Relaxed structures: WC on In2AsP(110)

The contact is strained to fit the semiconductor's face, in one or more orientations, and the learned potential PET-MAD chose the terminations. DFT then relaxed each cell, with the semiconductor's middle held.

A periodic cell with two interfaces (As12C30In22P15W36), relaxed in r2SCAN:
115
Lattice="0 6.001 0 -8.4958 0 0 -0.9277 0.0718 38.9677" pbc="T T T"
In -8.496 0.047 1.062
In -4.248 0.047 1.062
P -6.372 1.5 1.062
P -2.124 1.5 1.062
In -6.372 2.953 3.185
In -2.124 2.953 3.185
As -8.496 4.501 3.185
As -4.248 4.501 3.185
In -8.496 0.047 5.309
In -4.248 0.047 5.309
P -6.372 1.5 5.309
P -2.124 1.5 5.309
In -6.37 2.926 7.444
In -2.172 3.019 7.359
As -8.496 4.42 7.367
As -4.289 4.556 7.551
P -2.035 1.51 9.4
P -6.576 1.404 9.506
In -8.626 5.844 9.512
In -4.278 0.313 9.583
In -1.521 2.062 11.822
As -4.168 3.521 11.894
In -6.804 1.96 11.973
P -4.256 5.83 12.102
As -0.968 5.051 12.18
W -2.611 0.321 13.964
W -8.291 3.377 14.034
W -2.615 3.413 14.024
W -8.263 0.389 14.062
W -5.523 0.393 14.075
W -5.514 3.378 14.08
C -4.043 1.882 14.784
C -1.214 1.868 14.829
C -6.9 4.886 14.811
C -4.044 4.874 14.823
C -6.897 1.9 14.871
C -1.215 4.884 14.87
W -8.304 1.883 16.528
W -5.465 1.883 16.521
W -2.636 1.877 16.487
W -8.303 4.883 16.53
W -5.465 4.885 16.523
W -2.641 4.881 16.523
C -6.886 0.383 17.341
C -4.048 0.382 17.326
C -1.225 0.381 17.339
C -6.884 3.382 17.343
C -4.048 3.383 17.327
C -1.225 3.38 17.339
W -8.302 0.38 19.019
W -5.469 0.38 19.016
W -2.638 0.38 19.013
W -8.303 3.379 19.018
W -5.468 3.379 19.015
W -2.638 3.378 19.012
C -6.885 1.879 19.832
C -4.054 1.879 19.829
C -1.224 1.879 19.831
C -6.885 4.879 19.831
C -4.053 4.88 19.83
C -1.224 4.879 19.831
W -8.303 1.879 21.508
W -5.47 1.879 21.509
W -2.638 1.88 21.509
W -8.302 4.879 21.509
W -5.47 4.879 21.509
W -2.639 4.878 21.51
C -6.885 0.378 22.328
C -4.053 0.379 22.33
C -1.224 0.38 22.33
C -6.886 3.378 22.325
C -4.054 3.379 22.328
C -1.222 3.378 22.328
W -8.305 0.38 23.996
W -5.468 0.378 23.998
W -2.638 0.382 24.004
W -8.301 3.374 24.004
W -5.472 3.378 24.005
W -2.637 3.378 24.006
C -6.887 1.879 24.829
C -4.055 1.883 24.84
C -1.224 1.881 24.844
C -6.886 4.871 24.822
C -4.053 4.88 24.831
C -1.222 4.879 24.832
W -8.304 1.857 26.479
W -5.456 1.871 26.475
W -2.651 1.902 26.491
W -8.317 4.886 26.46
W -5.453 4.873 26.467
W -2.638 4.878 26.467
P -6.907 3.371 27.675
P -1.196 3.382 27.737
P -6.87 0.351 27.794
P -4.072 3.388 27.783
As -4.04 0.362 28.125
As -1.244 0.38 28.096
In -2.531 3.689 30.014
In -6.477 3.733 30.16
In -1.06 0.065 31.336
In -5.283 0.108 31.423
P -7.378 1.637 31.46
P -3.132 1.609 31.503
In -7.3 3.025 33.659
In -3.052 3.025 33.659
As -5.176 4.573 33.659
As -0.928 4.573 33.659
In -5.176 0.119 35.782
In -0.928 0.119 35.782
P -7.3 1.572 35.782
P -3.052 1.572 35.782
In -7.3 3.025 37.906
In -3.052 3.025 37.906
As -5.176 4.573 37.906
As -0.928 4.573 37.906
